Relaxed structures: I-42d MgSiAs2(101) on F-43m InP(110)

2 cells of MgSiAs2(101) on 3 of InP(110), with [010] along [001]; the film is strained by +2.4% and −0.2% in the plane and −0.5% along its normal. The learned potential PET-MAD placed the film on the substrate, for up to three pairs of terminations. DFT then relaxed up to 6 Å on each side of the interface, with the rest of the substrate held and the rest of the film rigid, and the same atoms of each slab alone.

The interface (40 As, 33 In, 20 Mg, 33 P and 20 Si atoms), relaxed in r2SCAN+rVV10:
146
Lattice="0 5.886 0 -12.4861 0 0 0 0 61.44" pbc="T T F"
P -10.407 4.235 6.671
P -6.245 4.235 6.671
P -2.083 4.235 6.671
In -8.327 5.468 7.332
In -4.165 5.468 7.332
In -0.003 5.468 7.332
In -10.403 2.93 8.891
In -6.24 2.93 8.891
In -2.079 2.93 8.891
P -12.484 1.466 8.991
P -8.322 1.466 8.991
P -4.16 1.466 8.991
P -10.404 4.383 11.025
P -6.242 4.383 11.025
P -2.08 4.383 11.025
In -12.484 5.865 11.085
In -8.322 5.865 11.085
In -4.16 5.865 11.085
P -8.324 1.472 13.131
P -4.162 1.472 13.131
P 0 1.472 13.131
In -10.405 2.943 13.131
In -6.243 2.943 13.131
In -2.081 2.943 13.131
In -8.324 0 15.212
In -4.162 0 15.212
In 0 0 15.212
P -10.405 4.415 15.212
P -6.243 4.415 15.212
P -2.081 4.415 15.212
P -8.324 1.472 17.293
P -4.162 1.472 17.293
P 0 1.472 17.293
In -10.405 2.943 17.293
In -6.243 2.943 17.293
In -2.081 2.943 17.293
In -8.324 0 19.374
In -4.162 0 19.374
In 0 0 19.374
P -10.405 4.415 19.374
P -6.243 4.415 19.374
P -2.081 4.415 19.374
P -8.324 1.472 21.455
P -4.162 1.472 21.455
P 0 1.472 21.455
In -10.405 2.943 21.455
In -6.243 2.943 21.455
In -2.081 2.943 21.455
P -6.208 4.462 23.449
P -10.474 4.418 23.507
In -8.367 5.83 23.471
In -4.104 0.02 23.568
In -0.048 0.039 23.592
P -2.078 4.372 23.653
P -8.38 1.501 25.433
In -6.251 2.858 25.402
In -10.47 2.974 25.607
P -4.097 1.472 25.73
P -0.046 1.46 25.754
In -2.043 2.996 25.864
P -6.282 4.33 27.392
In -8.339 5.836 27.44
P -10.473 4.502 27.602
In -4.186 5.614 27.609
In -12.471 0.137 27.972
P -2.015 4.382 28.25
As -8.224 1.699 29.297
Mg -6.013 2.94 29.408
Mg -10.243 3.233 29.698
As -12.446 1.822 30.132
Si -1.873 3.349 30.438
As -5.937 5.151 30.779
As -3.86 2.086 30.989
Si -7.941 0.422 31.166
As -9.926 5.025 31.554
Si -11.912 0.323 31.992
Si -5.553 3.395 32.238
As -1.251 4.717 32.32
As -7.409 2.009 32.813
Mg -3.249 0.455 33.117
Mg -9.555 3.296 33.447
As -11.446 1.576 33.972
As -4.987 4.619 34.111
Mg -7.028 0.331 34.673
Mg -0.785 3.274 34.673
As -2.821 1.828 35.493
As -9.065 4.771 35.493
Si -10.882 0.341 35.956
Si -4.639 3.284 35.956
As -6.559 2.041 36.598
As -0.316 4.984 36.598
Si -2.243 0.34 37.232
Si -8.486 3.283 37.232
As -10.3 1.825 37.697
As -4.057 4.768 37.697
Mg -6.096 0.328 38.521
Mg -12.339 3.271 38.521
As -1.783 1.613 39.163
As -8.026 4.556 39.163
Mg -9.952 0.331 39.812
Mg -3.709 3.274 39.812
As -5.746 1.828 40.632
As -11.989 4.771 40.632
Si -1.321 0.341 41.095
Si -7.564 3.284 41.095
As -9.483 2.041 41.737
As -3.24 4.984 41.737
Si -5.168 0.34 42.371
Si -11.411 3.283 42.371
As -0.739 1.825 42.836
As -6.982 4.768 42.836
Mg -9.02 0.328 43.66
Mg -2.777 3.271 43.66
As -4.707 1.613 44.303
As -10.95 4.556 44.303
Mg -0.39 0.331 44.951
Mg -6.633 3.274 44.951
As -8.67 1.828 45.772
As -2.427 4.771 45.772
Si -4.245 0.341 46.234
Si -10.488 3.284 46.234
As -12.408 2.041 46.876
As -6.165 4.984 46.876
Si -8.092 0.34 47.51
Si -1.849 3.283 47.51
As -3.663 1.825 47.975
As -9.906 4.768 47.975
Mg -11.945 0.328 48.799
Mg -5.702 3.271 48.799
As -7.631 1.636 49.384
As -1.358 4.517 49.471
Mg -3.329 0.285 50.047
Mg -9.419 3.364 50.194
As -11.467 1.859 50.884
As -5.346 4.745 50.937
Si -7.14 0.437 51.314
Si -0.886 3.218 51.408
As -2.793 1.958 51.992
Si -11.006 0.009 52.151
As -8.893 4.971 52.28
Si -4.692 3.221 52.731
As -6.713 1.996 53.05
As -0.126 4.587 53.204
Mg -2.502 5.731 53.531
Mg -6.092 5.574 53.924
As -4.179 4.203 54.777

The strained slab of I-42d MgSiAs2(101) alone (40 As, 20 Mg and 20 Si atoms), relaxed in r2SCAN+rVV10:
80
Lattice="0 5.886 0 -12.4861 0 0 0 0 40.32" pbc="T T F"
As -8.641 1.231 7.13
Mg -7.02 3.042 7.603
Mg -10.344 2.789 8.36
As -0.163 1.611 8.713
As -5.988 4.972 8.841
Si -8.008 0.345 9.197
As -3.794 2.018 9.639
Si -1.71 2.957 9.816
As -9.918 4.902 9.866
Si -11.812 0.283 10.491
Si -5.606 3.334 10.524
As -7.418 1.827 10.992
As -1.244 4.84 11.01
Mg -3.333 0.413 11.72
Mg -9.433 3.256 11.843
As -11.38 1.584 12.422
As -5.134 4.559 12.472
Mg -7.05 0.333 13.095
Mg -0.806 3.276 13.095
As -2.843 1.829 13.916
As -9.086 4.772 13.916
Si -10.904 0.342 14.379
Si -4.661 3.285 14.379
As -6.581 2.042 15.021
As -0.338 4.985 15.021
Si -2.265 0.342 15.655
Si -8.508 3.285 15.655
As -10.322 1.826 16.12
As -4.079 4.769 16.12
Mg -6.118 0.329 16.944
Mg -12.361 3.272 16.944
As -1.805 1.614 17.586
As -8.048 4.557 17.586
Mg -9.974 0.333 18.235
Mg -3.731 3.276 18.235
As -5.768 1.829 19.055
As -12.011 4.772 19.055
Si -1.343 0.342 19.518
Si -7.586 3.285 19.518
As -9.505 2.042 20.16
As -3.263 4.985 20.16
Si -5.19 0.342 20.794
Si -11.433 3.285 20.794
As -0.761 1.826 21.259
As -7.004 4.769 21.259
Mg -9.042 0.329 22.083
Mg -2.799 3.272 22.083
As -4.729 1.614 22.725
As -10.972 4.557 22.725
Mg -0.412 0.333 23.374
Mg -6.656 3.276 23.374
As -8.692 1.829 24.194
As -2.449 4.772 24.194
Si -4.267 0.342 24.657
Si -10.51 3.285 24.657
As -12.43 2.042 25.299
As -6.187 4.985 25.299
Si -8.114 0.342 25.933
Si -1.871 3.285 25.933
As -3.685 1.826 26.398
As -9.928 4.769 26.398
Mg -11.967 0.329 27.222
Mg -5.724 3.272 27.222
As -7.653 1.638 27.806
As -1.38 4.518 27.894
Mg -3.351 0.287 28.47
Mg -9.441 3.365 28.617
As -11.489 1.861 29.307
As -5.369 4.746 29.36
Si -7.162 0.439 29.737
Si -0.908 3.219 29.831
As -2.815 1.96 30.415
Si -11.028 0.01 30.574
As -8.915 4.973 30.703
Si -4.714 3.223 31.153
As -6.735 1.998 31.472
As -0.148 4.589 31.627
Mg -2.524 5.733 31.953
Mg -6.114 5.575 32.347
As -4.201 4.204 33.2

The interface (40 As, 33 In, 20 Mg, 33 P and 20 Si atoms), relaxed in r2SCAN+rVV10:
146
Lattice="0 5.886 0 -12.4861 0 0 0 0 61.44" pbc="T T F"
P -10.407 4.235 6.958
P -6.245 4.235 6.958
P -2.083 4.235 6.958
In -8.327 5.468 7.619
In -4.165 5.468 7.619
In -0.003 5.468 7.619
In -10.403 2.93 9.179
In -6.24 2.93 9.179
In -2.079 2.93 9.179
P -12.484 1.466 9.279
P -8.322 1.466 9.279
P -4.16 1.466 9.279
P -10.404 4.383 11.312
P -6.242 4.383 11.312
P -2.08 4.383 11.312
In -12.484 5.865 11.372
In -8.322 5.865 11.372
In -4.16 5.865 11.372
P -8.324 1.472 13.418
P -4.162 1.472 13.418
P 0 1.472 13.418
In -10.405 2.943 13.418
In -6.243 2.943 13.418
In -2.081 2.943 13.418
In -8.324 0 15.499
In -4.162 0 15.499
In 0 0 15.499
P -10.405 4.415 15.499
P -6.243 4.415 15.499
P -2.081 4.415 15.499
P -8.324 1.472 17.581
P -4.162 1.472 17.581
P 0 1.472 17.581
In -10.405 2.943 17.581
In -6.243 2.943 17.581
In -2.081 2.943 17.581
In -8.324 0 19.662
In -4.162 0 19.662
In 0 0 19.662
P -10.405 4.415 19.662
P -6.243 4.415 19.662
P -2.081 4.415 19.662
P -8.324 1.472 21.743
P -4.162 1.472 21.743
P 0 1.472 21.743
In -10.405 2.943 21.743
In -6.243 2.943 21.743
In -2.081 2.943 21.743
In -4.143 0.004 23.831
P -2.051 4.43 23.797
P -6.255 4.462 23.759
In -8.385 5.86 23.779
In -12.46 0.02 23.869
P -10.435 4.358 23.908
P -4.139 1.612 25.841
In -6.325 2.916 25.754
P -8.358 1.396 25.85
In -1.965 2.97 25.868
In -10.413 2.876 26.032
P -12.463 1.375 26.068
P -6.33 4.533 27.711
In -4.169 5.884 27.753
P -2.071 4.465 27.889
In -8.48 0.099 28.106
In -0.033 0.052 28.332
P -10.501 4.272 28.29
As -5.813 3.055 29.404
Mg -3.147 3.513 29.861
Mg -7.998 1.803 30.086
As -10.313 3.041 30.333
As -4.039 0.029 30.639
Si -12.206 1.44 30.676
Si -5.821 4.503 31.231
As -1.507 2.712 31.636
As -7.776 5.707 31.792
Si -9.789 4.566 32.207
Si -3.395 1.487 32.365
As -11.531 0.201 32.607
As -5.218 2.931 32.885
Mg -0.988 4.494 33.505
Mg -7.332 1.587 33.653
As -9.303 3.239 34.153
As -2.943 0.192 34.262
Mg -11.15 1.545 34.862
Mg -4.907 4.488 34.862
As -6.944 0.049 35.683
As -0.701 2.992 35.683
Si -2.519 1.536 36.146
Si -8.762 4.479 36.146
As -4.439 2.779 36.788
As -10.681 5.722 36.788
Si -6.366 1.536 37.422
Si -0.123 4.479 37.422
As -1.937 0.052 37.887
As -8.18 2.995 37.887
Mg -10.218 1.549 38.711
Mg -3.975 4.492 38.711
As -5.905 0.264 39.353
As -12.148 3.207 39.353
Mg -1.588 1.545 40.002
Mg -7.832 4.488 40.002
As -9.868 0.049 40.822
As -3.625 2.992 40.822
Si -5.443 1.536 41.285
Si -11.686 4.479 41.285
As -7.363 2.779 41.927
As -1.12 5.722 41.927
Si -9.29 1.536 42.561
Si -3.047 4.479 42.561
As -4.861 0.052 43.026
As -11.104 2.995 43.026
Mg -0.657 1.549 43.85
Mg -6.9 4.492 43.85
As -8.83 0.264 44.492
As -2.587 3.207 44.492
Mg -4.513 1.545 45.141
Mg -10.756 4.488 45.141
As -0.307 0.049 45.961
As -6.55 2.992 45.961
Si -8.368 1.536 46.424
Si -2.125 4.479 46.424
As -10.287 2.779 47.066
As -4.044 5.722 47.066
Si -12.215 1.536 47.7
Si -5.972 4.479 47.7
As -7.786 0.052 48.165
As -1.542 2.995 48.165
Mg -3.581 1.549 48.989
Mg -9.824 4.492 48.989
As -11.72 0.251 49.669
As -5.482 3.252 49.686
Mg -7.425 1.565 50.229
Mg -1.048 4.317 50.367
As -3.065 0.092 50.951
As -9.414 3.015 51.078
Si -4.9 4.645 51.53
Si -11.074 1.4 51.674
As -6.834 5.871 52.268
As -0.557 2.546 52.432
Si -2.615 1.323 52.888
Si -8.667 4.34 52.952
As -4.116 3.36 53.431
Mg -6.804 2.464 53.464
As -10.394 0.077 53.554
Mg -0.303 4.787 53.738
As -2.823 5.389 54.529

The strained slab of I-42d MgSiAs2(101) alone (40 As, 20 Mg and 20 Si atoms), relaxed in r2SCAN+rVV10:
80
Lattice="0 5.886 0 -12.4861 0 0 0 0 40.32" pbc="T T F"
As -6.514 3.569 7.35
Mg -4.885 1.766 7.83
Mg -8.218 2.016 8.582
As -10.523 3.196 8.935
As -3.863 5.714 9.061
Si -5.883 4.458 9.416
As -1.666 2.783 9.855
Si -12.067 1.847 10.037
As -7.787 5.79 10.087
Si -3.477 1.467 10.743
Si -9.681 4.521 10.713
As -5.287 2.979 11.212
As -11.598 5.85 11.232
Mg -1.201 4.388 11.937
Mg -7.301 1.549 12.064
As -9.247 3.221 12.643
As -2.999 0.244 12.692
Mg -11.158 1.529 13.315
Mg -4.915 4.472 13.315
As -6.952 0.033 14.136
As -0.709 2.976 14.136
Si -2.527 1.519 14.598
Si -8.77 4.462 14.598
As -4.447 2.763 15.241
As -10.69 5.705 15.241
Si -6.374 1.52 15.874
Si -0.131 4.463 15.874
As -1.945 0.035 16.34
As -8.188 2.978 16.34
Mg -10.226 1.533 17.164
Mg -3.983 4.476 17.164
As -5.913 0.248 17.806
As -12.156 3.191 17.806
Mg -1.596 1.529 18.455
Mg -7.84 4.472 18.455
As -9.876 0.033 19.275
As -3.633 2.976 19.275
Si -5.451 1.519 19.738
Si -11.694 4.462 19.738
As -7.371 2.763 20.38
As -1.128 5.705 20.38
Si -9.298 1.52 21.014
Si -3.055 4.463 21.014
As -4.869 0.035 21.479
As -11.112 2.978 21.479
Mg -0.665 1.533 22.303
Mg -6.908 4.476 22.303
As -8.838 0.248 22.945
As -2.595 3.191 22.945
Mg -4.521 1.529 23.594
Mg -10.764 4.472 23.594
As -0.315 0.033 24.414
As -6.558 2.976 24.414
Si -8.376 1.519 24.877
Si -2.133 4.462 24.877
As -10.295 2.763 25.519
As -4.052 5.705 25.519
Si -12.223 1.52 26.153
Si -5.98 4.463 26.153
As -7.794 0.035 26.618
As -1.55 2.978 26.618
Mg -3.589 1.533 27.442
Mg -9.832 4.476 27.442
As -11.728 0.234 28.122
As -5.49 3.236 28.139
Mg -7.433 1.549 28.682
Mg -1.056 4.301 28.82
As -3.073 0.076 29.403
As -9.422 2.998 29.531
Si -4.908 4.628 29.983
Si -11.082 1.384 30.127
As -6.842 5.855 30.721
As -0.565 2.529 30.885
Si -2.623 1.306 31.341
Si -8.675 4.324 31.405
Mg -6.812 2.448 31.916
As -4.124 3.344 31.884
As -10.402 0.06 32.007
Mg -0.311 4.771 32.191
As -2.831 5.373 32.982
